Computed properties of Na4RaP2 (R-3m)

The starting structure is a guess, made by putting other elements into another crystal's structure, with its cell estimated from like compounds, by learned potentials and a fit to DFT's volumes.

The geometry is from HSE06 (our DFT code, 540 eV cutoff) under symmetry constraints. Single-point runs followed with PBEsol+SOC (VASP). Values from r2SCAN (our DFT code) and r2SCAN+D3(BJ)+SOC (our DFT code) follow a separate relaxation.

Computing times, on virtual CPUs of a shared AMD EPYC server
Method | k-points | One run
HSE06 (our DFT code) | 5×5×5 | 46 s on 4 CPUs
r2SCAN (our DFT code) | 6×6×6 | 42 s on 1 CPU
PBEsol+SOC (VASP) | 6×6×6 | not given
r2SCAN+D3(BJ)+SOC (our DFT code) | 6×6×6 | 78 s on 1 CPU
N12-SX (VASP) | 3×3×3 | not given
One run is the wall time to compute the 7-atom cell from scratch, at fixed geometry with those k-points, plus any analysis of its bands, orbitals and charges, which differs between methods. Semilocal runs correct the energies, forces and stresses of HSE06 (our DFT code) and N12-SX (VASP) for a coarse k-mesh, and a single run's time leaves them out.

The formation energy's elemental references include orthorhombic P.

Property | HSE06 | r2SCAN | r2SCAN+D3(BJ)+SOC | PBEsol+SOC
Band gap (eV) | 1.34 | 1.22 | 1.30 | 0.62
Formation energy (eV/atom) | −0.548 | −0.632 | −0.659 | n/a
Volume per atom (Å³) | 26.15 | 26.26 | 25.54 | n/a
Harmonic-mean electron mass (m_e) | n/a | 0.146 | 0.154 | 0.090
Harmonic-mean hole mass (m_e) | n/a | 0.44 | 0.46 | 0.28
Highest TO phonon at Γ (cm⁻¹) | 241 | 242 | n/a | n/a

In HSE06 the gap is nearly direct. PBEsol in our DFT code disagrees on the harmonic-mean hole mass, giving 0.80 m_e. The hybrid N12-SX in the program VASP disagrees on the harmonic-mean hole mass, giving 0.77 m_e. TM in the program VASP has no result, as its relaxation didn't settle in 14 steps.

At 0 K, HSE06 finds no imaginary vibration at the zone centre.

Trigonal, R-3m (No. 166, hexagonal axes), with a = 4.910 Å, c = 26.311 Å
Na 6c (0, 0, 0.1388), 6c (0, 0, 0.4234)
P 6c (0, 0, 0.2504)
Ra 3a (0, 0, 0)